Relaxed point defects in SiC (Pbam)

Each is one defect in a periodic cell, named by the atoms that it adds and removes. Nearby atoms may have rearranged, and its site needn't be the most stable one. Unless it was free, the lattice is the bulk crystal's, which may come from another functional.

One interstitial C atom (C97Si96, charge +3, atomic moments summing to 0.5 μB), relaxed in r2SCAN:
193
Lattice="10.1605 0 0 5.0803 0 -9.2333 0 21.3432 0" pbc="T T T"
C 9.205 3.48 -7.869
C 6.592 1.778 -7.688
C 11.715 1.779 -7.689
Si 13.609 1.771 -7.693
Si 5.959 3.57 -7.688
Si 11.153 3.571 -7.698
C 14.231 3.558 -7.688
C 6.605 7.12 -7.695
C 11.687 7.117 -7.692
Si 13.591 7.13 -7.692
Si 8.505 7.158 -7.687
Si 5.967 8.919 -7.693
C 9.162 8.902 -7.692
Si 11.053 8.914 -7.694
C 14.24 8.889 -7.693
C 6.073 12.461 -7.695
Si 9.265 12.456 -7.695
C 11.154 12.459 -7.696
Si 14.345 12.453 -7.695
Si 6.721 14.236 -7.695
C 8.625 14.236 -7.695
Si 11.802 14.234 -7.695
C 13.705 14.231 -7.695
Si 9.266 17.747 -7.696
C 6.085 17.78 -7.696
C 11.164 17.78 -7.697
Si 14.34 17.758 -7.697
Si 6.704 19.546 -7.695
Si 11.81 19.537 -7.679
C 8.606 19.58 -7.695
C 13.69 19.552 -7.699
Si 8.418 1.686 -7.569
C 4.059 0.929 -6.157
Si 11.068 0.92 -6.153
C 6.604 4.443 -6.162
C 4.07 6.224 -6.152
C 9.151 6.209 -6.182
Si 11.065 6.239 -6.16
Si 5.972 6.25 -6.157
Si 3.431 9.741 -6.154
C 6.606 9.739 -6.154
C 11.688 9.736 -6.155
Si 8.511 9.752 -6.154
C 3.549 11.611 -6.154
Si 6.721 11.624 -6.155
C 8.627 11.617 -6.155
Si 11.804 11.621 -6.156
Si 4.177 15.109 -6.158
C 6.083 15.118 -6.157
Si 9.258 15.11 -6.157
C 11.163 15.118 -6.158
C 3.542 16.893 -6.159
Si 6.714 16.884 -6.157
C 8.621 16.901 -6.157
Si 11.798 16.882 -6.154
Si 4.174 20.38 -6.158
C 6.083 20.399 -6.156
C 11.17 20.398 -6.154
Si 5.948 0.915 -6.136
C 9.156 0.915 -6.12
Si 3.444 4.464 -6.146
Si 8.479 4.483 -6.124
C 11.696 4.451 -6.149
Si 9.274 20.371 -6.135
C 9.152 3.549 -4.651
Si 3.421 1.768 -4.638
C 6.616 1.783 -4.617
Si 8.502 1.768 -4.598
C 11.696 1.783 -4.619
C 4.069 3.548 -4.583
Si 5.978 3.557 -4.607
Si 11.059 3.558 -4.628
Si 3.429 7.119 -4.618
C 6.607 7.109 -4.618
Si 8.509 7.119 -4.616
C 11.687 7.109 -4.618
C 4.081 8.879 -4.61
Si 5.971 8.908 -4.617
C 9.161 8.879 -4.624
Si 11.052 8.908 -4.619
Si 4.184 12.458 -4.617
C 6.073 12.462 -4.617
Si 9.264 12.458 -4.618
C 11.153 12.462 -4.619
C 3.544 14.238 -4.618
Si 6.72 14.237 -4.618
C 8.624 14.238 -4.618
Si 11.801 14.237 -4.618
Si 4.181 17.757 -4.623
C 6.083 17.776 -4.618
Si 9.261 17.757 -4.613
C 11.163 17.776 -4.618
C 3.53 19.545 -4.621
Si 6.722 19.538 -4.622
C 8.61 19.545 -4.615
Si 11.802 19.538 -4.614
C 4.076 0.915 -3.116
Si 5.988 0.92 -3.082
C 9.14 0.929 -3.078
Si 11.028 0.915 -3.1
C 11.685 4.443 -3.074
Si 3.398 4.481 -3.109
C 6.617 4.451 -3.086
Si 8.526 4.464 -3.088
C 4.071 6.208 -3.053
Si 5.984 6.24 -3.076
C 9.15 6.224 -3.082
Si 11.052 6.25 -3.079
C 6.608 9.736 -3.08
Si 8.512 9.742 -3.082
C 11.686 9.739 -3.081
Si 3.431 9.751 -3.082
C 3.547 11.617 -3.08
Si 6.723 11.621 -3.08
C 8.63 11.611 -3.082
Si 11.801 11.624 -3.08
Si 4.178 15.11 -3.078
C 6.082 15.118 -3.078
Si 9.258 15.109 -3.077
C 11.163 15.118 -3.079
C 3.54 16.901 -3.079
Si 6.718 16.882 -3.082
C 8.622 16.893 -3.077
Si 11.794 16.884 -3.079
Si 4.193 20.371 -3.101
C 6.089 20.398 -3.082
Si 9.254 20.38 -3.078
C 11.163 20.399 -3.08
Si 3.337 1.686 -1.667
Si 6.729 19.537 -1.557
C 1.513 1.778 -1.548
C 6.635 1.778 -1.546
Si 8.529 1.771 -1.543
Si 0.879 3.57 -1.548
Si 6.073 3.571 -1.536
C 9.15 3.558 -1.547
C 1.525 7.12 -1.541
C 6.607 7.117 -1.543
Si 8.511 7.129 -1.543
Si 3.425 7.158 -1.549
Si 0.887 8.919 -1.542
C 4.081 8.902 -1.543
Si 5.972 8.914 -1.542
C 9.16 8.889 -1.542
C 0.993 12.461 -1.541
Si 4.185 12.456 -1.541
C 6.074 12.459 -1.541
Si 9.264 12.453 -1.54
Si 1.64 14.236 -1.54
C 3.544 14.236 -1.54
Si 6.722 14.234 -1.54
C 8.625 14.231 -1.54
Si 4.186 17.747 -1.54
C 1.005 17.78 -1.54
C 6.084 17.78 -1.539
Si 9.26 17.758 -1.539
Si 1.624 19.546 -1.541
C 3.525 19.581 -1.541
C 8.609 19.552 -1.537
C 4.121 3.48 -1.368
Si 0.876 0.913 -0.002
Si 6.059 0.924 -0.001
C 9.144 0.933 -0.001
C 4.127 1.211 -0.001
C 4.228 2.741 -0.002
C 1.496 4.465 -0.001
C 6.636 4.466 -0.001
Si 8.539 4.471 -0.001
Si 3.327 4.64 -0.001
C 9.144 6.239 -0.001
Si 0.869 6.275 -0.001
C 4.08 6.283 -0.001
Si 5.998 6.254 -0.001
C 1.526 9.739 -0.001
C 6.606 9.735 -0.001
Si 8.511 9.743 -0.001
Si 3.431 9.754 -0.001
Si 1.641 11.625 -0.001
C 3.547 11.618 -0.001
Si 6.723 11.62 -0.001
C 8.629 11.611 -0.001
C 1.003 15.118 -0.001
Si 4.178 15.107 -0.001
C 6.083 15.117 -0.001
Si 9.258 15.107 -0.001
Si 1.633 16.884 -0.001
C 3.542 16.898 -0.001
Si 6.72 16.88 -0.001
C 8.624 16.892 -0.002
Si 4.234 20.26 -0.001
C 1.004 20.4 -0.001
C 6.079 20.41 -0.001
Si 9.257 20.382 -0.001

One interstitial C atom (C97Si96, charge -1, atomic moments summing to 0.5 μB), loosely relaxed in r2SCAN:
193
Lattice="10.1605 0 0 5.0803 0 -9.2333 0 21.3432 0" pbc="T T T"
Si 11.074 0.922 -9.228
C 14.342 0.927 -9.227
C 9.223 1.074 -9.227
Si 6.065 1.223 -9.226
C 6.633 4.496 -9.227
Si 8.545 4.477 -9.228
C 11.716 4.462 -9.228
Si 13.618 4.464 -9.228
Si 11.077 6.233 -9.228
C 14.251 6.245 -9.228
Si 5.998 6.257 -9.228
C 9.171 6.253 -9.228
C 6.62 9.738 -9.228
Si 8.525 9.74 -9.228
C 11.699 9.736 -9.228
Si 13.604 9.738 -9.228
Si 6.728 11.611 -9.229
C 8.633 11.614 -9.228
Si 11.807 11.613 -9.228
C 13.712 11.613 -9.228
C 6.081 15.08 -9.229
Si 9.253 15.116 -9.228
C 11.162 15.111 -9.229
Si 14.336 15.112 -9.229
Si 6.705 16.856 -9.228
C 8.615 16.882 -9.228
Si 11.792 16.895 -9.228
C 13.698 16.883 -9.229
C 6.011 19.962 -9.232
C 11.14 20.421 -9.229
Si 14.347 20.356 -9.229
Si 8.847 20.561 -9.227
C 6.977 21.062 -9.222
Si 8.542 1.847 -7.685
C 11.746 1.794 -7.69
Si 13.636 1.781 -7.691
C 9.184 3.617 -7.677
Si 11.087 3.572 -7.69
C 14.251 3.587 -7.688
Si 5.993 3.656 -7.656
C 6.626 7.134 -7.684
Si 8.532 7.123 -7.686
C 11.706 7.12 -7.691
Si 13.61 7.118 -7.689
Si 5.985 8.904 -7.687
C 9.176 8.899 -7.688
Si 11.066 8.896 -7.691
C 14.255 8.896 -7.689
C 6.075 12.445 -7.688
Si 9.267 12.454 -7.69
C 11.157 12.455 -7.691
Si 14.347 12.453 -7.689
Si 6.72 14.22 -7.685
C 8.625 14.225 -7.688
Si 11.8 14.235 -7.692
C 13.705 14.227 -7.689
Si 9.263 17.77 -7.692
C 11.162 17.769 -7.692
Si 14.326 17.757 -7.678
C 8.589 19.505 -7.654
C 13.67 19.539 -7.68
Si 11.767 19.576 -7.716
C 6.651 1.942 -7.622
C 6.061 17.65 -7.639
Si 6.712 19.401 -7.634
Si 11.07 0.94 -6.158
Si 5.996 0.952 -6.167
C 9.159 0.953 -6.161
Si 11.077 6.238 -6.15
Si 3.444 9.739 -6.152
Si 8.524 9.74 -6.15
C 11.7 9.737 -6.157
C 3.552 11.611 -6.152
C 8.632 11.612 -6.152
Si 11.807 11.608 -6.156
C 11.163 15.105 -6.152
Si 11.789 16.892 -6.155
Si 4.176 20.398 -6.159
C 6.08 20.392 -6.174
Si 9.251 20.399 -6.161
C 4.092 0.944 -6.147
Si 3.454 4.462 -6.148
C 6.632 4.51 -6.121
Si 8.54 4.479 -6.141
C 11.711 4.463 -6.149
C 4.087 6.245 -6.148
Si 5.995 6.261 -6.135
C 9.171 6.253 -6.143
C 6.619 9.737 -6.148
Si 6.727 11.61 -6.148
Si 4.174 15.108 -6.144
C 6.08 15.07 -6.131
Si 9.257 15.108 -6.148
Si 6.714 16.836 -6.121
C 3.531 16.879 -6.141
C 8.622 16.873 -6.145
C 11.156 20.402 -6.147
Si 3.45 1.786 -4.609
C 6.638 1.791 -4.609
Si 8.531 1.786 -4.613
C 11.718 1.791 -4.613
C 4.087 3.576 -4.613
Si 5.995 3.576 -4.61
C 9.167 3.576 -4.609
Si 11.075 3.576 -4.612
Si 3.449 7.127 -4.614
C 6.626 7.139 -4.601
Si 8.529 7.128 -4.608
C 11.706 7.139 -4.621
C 4.095 8.902 -4.612
Si 5.984 8.906 -4.606
C 9.175 8.903 -4.61
Si 11.065 8.906 -4.617
Si 4.187 12.447 -4.611
C 6.076 12.439 -4.604
Si 9.268 12.447 -4.613
C 11.156 12.439 -4.62
C 3.544 14.216 -4.612
Si 6.72 14.212 -4.601
C 8.623 14.216 -4.612
Si 11.801 14.212 -4.623
Si 4.172 17.773 -4.609
C 6.079 17.769 -4.609
Si 9.252 17.773 -4.614
C 11.16 17.769 -4.614
C 3.527 19.557 -4.614
Si 6.715 19.561 -4.612
C 8.607 19.557 -4.61
Si 11.795 19.56 -4.612
Si 5.99 0.941 -3.063
C 9.172 0.943 -3.075
C 4.079 0.953 -3.061
Si 11.076 0.951 -3.056
Si 3.46 4.479 -3.081
C 6.631 4.463 -3.073
Si 8.534 4.462 -3.073
C 11.712 4.51 -3.1
Si 5.996 6.238 -3.072
C 9.167 6.245 -3.074
C 4.091 6.253 -3.078
Si 11.075 6.261 -3.087
Si 3.443 9.74 -3.072
C 6.62 9.737 -3.066
Si 8.524 9.739 -3.07
C 11.699 9.737 -3.075
C 3.551 11.612 -3.071
Si 6.727 11.609 -3.067
C 8.632 11.612 -3.072
Si 11.807 11.61 -3.076
Si 4.176 15.109 -3.076
C 6.083 15.105 -3.072
Si 9.254 15.107 -3.08
C 11.161 15.069 -3.093
Si 11.794 16.835 -3.103
C 3.542 16.874 -3.078
Si 6.708 16.892 -3.068
C 8.611 16.878 -3.083
Si 4.171 20.4 -3.062
C 6.077 20.403 -3.077
Si 9.256 20.397 -3.064
C 11.16 20.392 -3.05
C 1.571 1.939 -1.598
Si 0.913 3.655 -1.565
C 0.98 17.648 -1.584
Si 1.63 19.398 -1.593
C 3.508 19.507 -1.57
Si 3.462 1.846 -1.537
C 6.665 1.795 -1.531
Si 8.556 1.781 -1.531
C 4.103 3.617 -1.545
Si 6.006 3.572 -1.532
C 9.171 3.587 -1.534
C 1.546 7.134 -1.538
Si 3.451 7.123 -1.536
C 6.626 7.12 -1.532
Si 8.53 7.118 -1.533
Si 0.905 8.904 -1.535
C 4.096 8.899 -1.534
Si 5.985 8.896 -1.532
C 9.175 8.896 -1.533
C 0.995 12.445 -1.536
Si 4.187 12.454 -1.534
C 6.077 12.455 -1.533
Si 9.267 12.453 -1.534
Si 1.64 14.22 -1.539
C 3.545 14.225 -1.535
Si 6.719 14.235 -1.532
C 8.625 14.227 -1.535
Si 4.182 17.77 -1.531
C 6.081 17.769 -1.532
Si 9.245 17.757 -1.546
C 8.589 19.538 -1.544
Si 6.686 19.576 -1.508

One interstitial Si atom (C96Si97, charge +4), loosely relaxed in r2SCAN:
193
Lattice="10.1605 0 0 5.0803 0 -9.2333 0 21.3432 0" pbc="T T T"
C 9.049 0.885 -9.202
Si 11.089 0.926 -9.219
Si 14.311 20.42 -9.219
C 6.189 20.459 -9.202
Si 7.619 0.002 -8.26
C 6.7 1.637 -7.712
C 11.676 1.8 -7.694
Si 13.571 1.805 -7.675
Si 11.09 3.626 -7.696
C 14.243 3.551 -7.695
Si 5.966 3.653 -7.698
C 9.184 3.659 -7.695
C 6.616 7.112 -7.694
Si 8.52 7.133 -7.695
C 11.695 7.116 -7.696
Si 13.597 7.125 -7.694
Si 5.974 8.906 -7.695
C 9.166 8.893 -7.695
Si 11.055 8.907 -7.696
C 14.247 8.887 -7.695
Si 9.266 12.439 -7.695
Si 14.346 12.439 -7.696
C 6.075 12.453 -7.696
C 11.154 12.459 -7.696
Si 6.721 14.213 -7.695
C 8.625 14.234 -7.694
Si 11.805 14.221 -7.694
C 13.707 14.229 -7.696
C 6.056 17.687 -7.695
Si 9.273 17.694 -7.698
Si 14.31 17.72 -7.695
C 11.157 17.795 -7.695
Si 11.829 19.54 -7.674
C 13.724 19.547 -7.694
C 8.54 19.711 -7.711
Si 8.654 1.964 -7.602
Si 6.587 19.381 -7.603
C 4.059 0.931 -6.156
C 6.621 4.432 -6.156
C 11.703 4.458 -6.155
C 4.078 6.227 -6.156
Si 5.978 6.255 -6.158
Si 11.066 6.258 -6.155
Si 3.434 9.734 -6.156
C 6.611 9.731 -6.155
Si 8.516 9.738 -6.155
C 11.69 9.736 -6.157
C 3.55 11.609 -6.158
Si 6.723 11.607 -6.156
C 8.628 11.614 -6.156
Si 11.806 11.611 -6.157
Si 4.174 15.088 -6.155
C 6.082 15.097 -6.15
Si 9.262 15.091 -6.157
C 11.162 15.119 -6.157
C 3.536 16.887 -6.154
C 8.619 16.913 -6.156
C 11.181 20.415 -6.156
Si 5.939 0.924 -6.099
C 9.161 0.968 -6.139
Si 11.085 0.954 -6.141
Si 3.445 4.474 -6.141
Si 8.526 4.509 -6.127
C 9.158 6.248 -6.149
Si 6.714 16.837 -6.128
Si 11.794 16.872 -6.141
Si 4.156 20.392 -6.142
C 6.08 20.379 -6.14
Si 9.302 20.422 -6.099
Si 3.428 1.801 -4.606
C 6.617 1.785 -4.612
Si 8.506 1.814 -4.591
C 11.702 1.802 -4.617
C 4.069 3.561 -4.613
Si 5.967 3.582 -4.607
C 9.148 3.573 -4.616
Si 11.056 3.596 -4.62
Si 3.438 7.124 -4.615
C 6.615 7.106 -4.617
Si 8.519 7.135 -4.611
C 11.696 7.119 -4.619
C 4.086 8.887 -4.617
Si 5.974 8.902 -4.617
C 9.166 8.895 -4.615
Si 11.055 8.907 -4.619
Si 4.185 12.438 -4.619
Si 9.266 12.443 -4.617
C 6.074 12.45 -4.615
C 11.153 12.458 -4.618
C 3.544 14.226 -4.619
Si 6.721 14.21 -4.611
C 8.625 14.239 -4.617
Si 11.802 14.222 -4.616
Si 4.184 17.749 -4.619
C 6.092 17.772 -4.616
Si 9.273 17.763 -4.606
C 11.17 17.785 -4.612
C 3.538 19.543 -4.619
Si 6.734 19.531 -4.591
Si 11.811 19.546 -4.605
C 8.623 19.56 -4.613
C 4.058 0.925 -3.069
Si 5.965 0.939 -3.072
C 9.137 0.939 -3.073
Si 11.043 0.954 -3.101
C 6.607 4.446 -3.076
Si 3.435 4.475 -3.082
Si 8.511 4.481 -3.079
C 11.69 4.463 -3.086
C 4.074 6.228 -3.075
Si 5.979 6.246 -3.076
C 9.154 6.233 -3.077
Si 11.059 6.256 -3.084
Si 3.436 9.737 -3.08
C 6.612 9.731 -3.078
Si 8.516 9.738 -3.077
C 11.692 9.732 -3.079
C 3.548 11.613 -3.079
Si 6.723 11.607 -3.077
C 8.628 11.614 -3.079
Si 11.804 11.608 -3.08
Si 4.181 15.089 -3.084
C 6.086 15.112 -3.077
Si 9.261 15.1 -3.076
C 11.165 15.117 -3.076
C 3.548 16.882 -3.086
Si 6.728 16.864 -3.078
C 8.632 16.899 -3.077
Si 11.804 16.871 -3.082
Si 4.197 20.392 -3.101
C 6.103 20.406 -3.071
Si 9.276 20.406 -3.073
C 11.182 20.421 -3.07
C 1.515 1.821 -1.57
Si 3.403 1.815 -1.571
Si 8.469 1.813 -1.564
Si 0.875 3.62 -1.565
Si 4.204 17.726 -1.566
Si 1.677 19.531 -1.57
C 3.565 19.526 -1.57
Si 6.772 19.533 -1.562
C 6.576 1.787 -1.526
C 4.059 3.562 -1.528
Si 5.964 3.594 -1.536
C 9.135 3.565 -1.542
C 1.534 7.111 -1.541
Si 3.438 7.134 -1.544
C 6.615 7.114 -1.541
Si 8.517 7.127 -1.54
Si 0.894 8.905 -1.539
C 4.087 8.894 -1.542
Si 5.975 8.904 -1.54
C 9.167 8.889 -1.538
Si 4.186 12.441 -1.54
Si 9.265 12.441 -1.541
C 0.993 12.452 -1.543
C 6.073 12.456 -1.539
Si 1.641 14.212 -1.544
C 3.545 14.235 -1.54
Si 6.724 14.218 -1.54
C 8.626 14.231 -1.54
C 1.02 17.784 -1.528
C 6.105 17.781 -1.541
Si 9.276 17.751 -1.537
C 8.665 19.559 -1.528
Si 0.73 1.084 -0.11
Si 4.348 20.263 -0.109
C 9.083 0.947 -0.002
C 1.535 4.442 -0.005
Si 3.44 4.504 -0.02
C 6.618 4.457 -0.005
Si 8.519 4.478 -0.011
C 4.075 6.244 -0.006
C 9.156 6.229 0.001
Si 0.895 6.262 0
Si 5.983 6.257 -0.003
C 1.532 9.733 -0.001
Si 3.437 9.738 -0.002
C 6.611 9.734 -0.001
Si 8.516 9.736 -0.001
Si 1.643 11.608 -0.002
C 3.548 11.613 -0.001
Si 6.725 11.61 -0.001
C 8.63 11.611 -0.001
C 1.006 15.102 -0.007
Si 4.185 15.084 0.001
C 6.084 15.117 0.001
Si 9.258 15.089 -0.003
Si 1.64 16.843 -0.02
C 3.545 16.905 -0.006
Si 6.721 16.868 -0.011
C 8.623 16.889 -0.005
C 6.157 20.4 -0.001

One interstitial Si atom (C96Si97, charge +3, atomic moments summing to 0.5 μB), loosely relaxed in r2SCAN:
193
Lattice="10.1605 0 0 5.0803 0 -9.2333 0 21.3432 0" pbc="T T T"
C 9.047 0.887 -9.204
Si 11.068 0.924 -9.214
Si 14.333 20.42 -9.215
C 6.193 20.457 -9.204
Si 7.619 0.002 -8.234
C 6.642 1.746 -7.717
C 11.67 1.799 -7.693
Si 13.565 1.808 -7.674
Si 5.953 3.633 -7.706
Si 11.075 3.62 -7.694
C 14.219 3.565 -7.696
C 9.173 3.652 -7.694
C 6.608 7.116 -7.696
Si 8.511 7.13 -7.695
C 11.687 7.118 -7.696
Si 13.59 7.123 -7.695
Si 5.97 8.905 -7.695
C 9.162 8.893 -7.696
Si 11.051 8.907 -7.696
C 14.242 8.887 -7.695
Si 9.269 12.44 -7.695
Si 14.349 12.439 -7.696
C 6.078 12.454 -7.696
C 11.158 12.459 -7.696
Si 6.729 14.216 -7.696
C 8.632 14.23 -7.695
Si 11.811 14.223 -7.695
C 13.714 14.227 -7.696
C 6.068 17.693 -7.694
Si 9.289 17.713 -7.706
Si 14.326 17.726 -7.694
C 11.183 17.781 -7.695
Si 11.836 19.538 -7.673
C 13.731 19.545 -7.693
C 8.599 19.6 -7.717
Si 8.608 1.954 -7.595
Si 6.633 19.392 -7.594
C 4.05 0.931 -6.155
C 6.609 4.443 -6.159
C 11.692 4.462 -6.154
C 4.069 6.23 -6.156
C 9.149 6.249 -6.151
Si 5.971 6.251 -6.157
Si 11.057 6.255 -6.155
Si 3.433 9.734 -6.157
C 6.609 9.734 -6.156
Si 8.514 9.737 -6.156
C 11.688 9.738 -6.157
C 3.551 11.608 -6.157
Si 6.725 11.609 -6.156
C 8.63 11.612 -6.156
Si 11.806 11.612 -6.157
Si 4.184 15.09 -6.155
C 6.091 15.097 -6.151
Si 9.269 15.095 -6.157
C 11.171 15.116 -6.156
C 3.549 16.884 -6.154
C 8.632 16.902 -6.16
C 11.188 20.414 -6.154
Si 5.941 0.936 -6.117
C 9.166 0.965 -6.132
Si 11.077 0.954 -6.139
Si 3.434 4.474 -6.145
Si 8.514 4.504 -6.132
Si 6.727 16.842 -6.131
Si 11.807 16.872 -6.145
Si 4.162 20.391 -6.139
C 6.074 20.381 -6.132
Si 9.299 20.409 -6.118
Si 3.424 1.798 -4.607
C 6.611 1.789 -4.613
Si 8.502 1.808 -4.593
C 11.699 1.805 -4.613
C 4.063 3.563 -4.614
Si 5.962 3.584 -4.612
C 9.14 3.575 -4.615
Si 11.048 3.594 -4.62
Si 3.432 7.122 -4.616
C 6.608 7.112 -4.617
Si 8.511 7.133 -4.613
C 11.689 7.122 -4.62
C 4.082 8.888 -4.618
Si 5.97 8.903 -4.618
C 9.162 8.894 -4.616
Si 11.052 8.908 -4.619
Si 4.188 12.438 -4.619
Si 9.269 12.443 -4.618
C 6.077 12.452 -4.616
C 11.158 12.459 -4.618
C 3.551 14.224 -4.619
Si 6.729 14.213 -4.612
C 8.632 14.234 -4.617
Si 11.808 14.224 -4.616
Si 4.192 17.751 -4.62
C 6.1 17.771 -4.615
Si 9.278 17.761 -4.613
C 11.177 17.783 -4.614
C 3.54 19.539 -4.615
Si 6.738 19.538 -4.592
Si 11.815 19.548 -4.606
C 8.628 19.556 -4.613
C 4.054 0.923 -3.07
Si 5.961 0.94 -3.073
C 9.131 0.938 -3.069
Si 11.038 0.956 -3.098
C 6.599 4.449 -3.076
Si 3.428 4.47 -3.082
Si 8.504 4.478 -3.078
C 11.683 4.469 -3.089
C 4.067 6.229 -3.076
Si 5.972 6.245 -3.078
C 9.146 6.235 -3.078
Si 11.052 6.257 -3.084
Si 3.434 9.736 -3.08
C 6.609 9.734 -3.08
Si 8.514 9.738 -3.078
C 11.689 9.736 -3.08
C 3.55 11.61 -3.08
Si 6.725 11.609 -3.078
C 8.63 11.612 -3.08
Si 11.806 11.61 -3.08
Si 4.188 15.089 -3.084
C 6.094 15.111 -3.078
Si 9.268 15.101 -3.077
C 11.173 15.117 -3.076
C 3.557 16.877 -3.088
Si 6.737 16.868 -3.078
C 8.641 16.896 -3.077
Si 11.812 16.876 -3.081
Si 4.201 20.389 -3.098
C 6.108 20.407 -3.068
Si 9.278 20.405 -3.074
C 11.185 20.423 -3.07
C 1.509 1.827 -1.572
Si 3.397 1.808 -1.567
Si 8.464 1.81 -1.558
Si 0.87 3.624 -1.564
Si 4.21 17.721 -1.564
Si 1.682 19.538 -1.567
C 3.57 19.517 -1.572
Si 6.776 19.536 -1.557
C 6.569 1.786 -1.523
C 4.053 3.561 -1.528
Si 5.957 3.592 -1.536
C 9.128 3.568 -1.54
C 1.527 7.119 -1.543
Si 3.43 7.131 -1.544
C 6.607 7.117 -1.541
Si 8.51 7.126 -1.54
Si 0.89 8.907 -1.541
C 4.082 8.893 -1.542
Si 5.971 8.905 -1.541
C 9.162 8.89 -1.54
Si 4.189 12.439 -1.541
Si 9.269 12.441 -1.541
C 0.997 12.453 -1.542
C 6.078 12.456 -1.54
Si 1.649 14.215 -1.544
C 3.553 14.226 -1.542
Si 6.731 14.22 -1.54
C 8.633 14.229 -1.541
C 1.027 17.785 -1.528
C 6.113 17.778 -1.54
Si 9.283 17.753 -1.536
C 8.67 19.558 -1.526
Si 0.735 1.106 -0.094
Si 4.344 20.24 -0.094
C 9.084 0.947 0
C 1.521 4.459 -0.01
Si 3.427 4.499 -0.016
C 6.605 4.461 -0.005
Si 8.506 4.478 -0.007
C 4.066 6.245 -0.006
C 9.147 6.233 -0.001
Si 0.889 6.26 -0.004
Si 5.973 6.255 -0.004
C 1.528 9.735 -0.001
Si 3.434 9.737 -0.002
C 6.608 9.736 -0.002
Si 8.513 9.735 -0.001
Si 1.645 11.609 -0.002
C 3.55 11.611 -0.001
Si 6.726 11.611 -0.001
C 8.631 11.61 -0.002
C 1.014 15.102 -0.007
Si 4.191 15.085 -0.003
C 6.093 15.113 -0.001
Si 9.267 15.091 -0.003
Si 1.653 16.848 -0.016
C 3.559 16.886 -0.01
Si 6.735 16.868 -0.007
C 8.636 16.885 -0.005
C 6.157 20.397 0.001
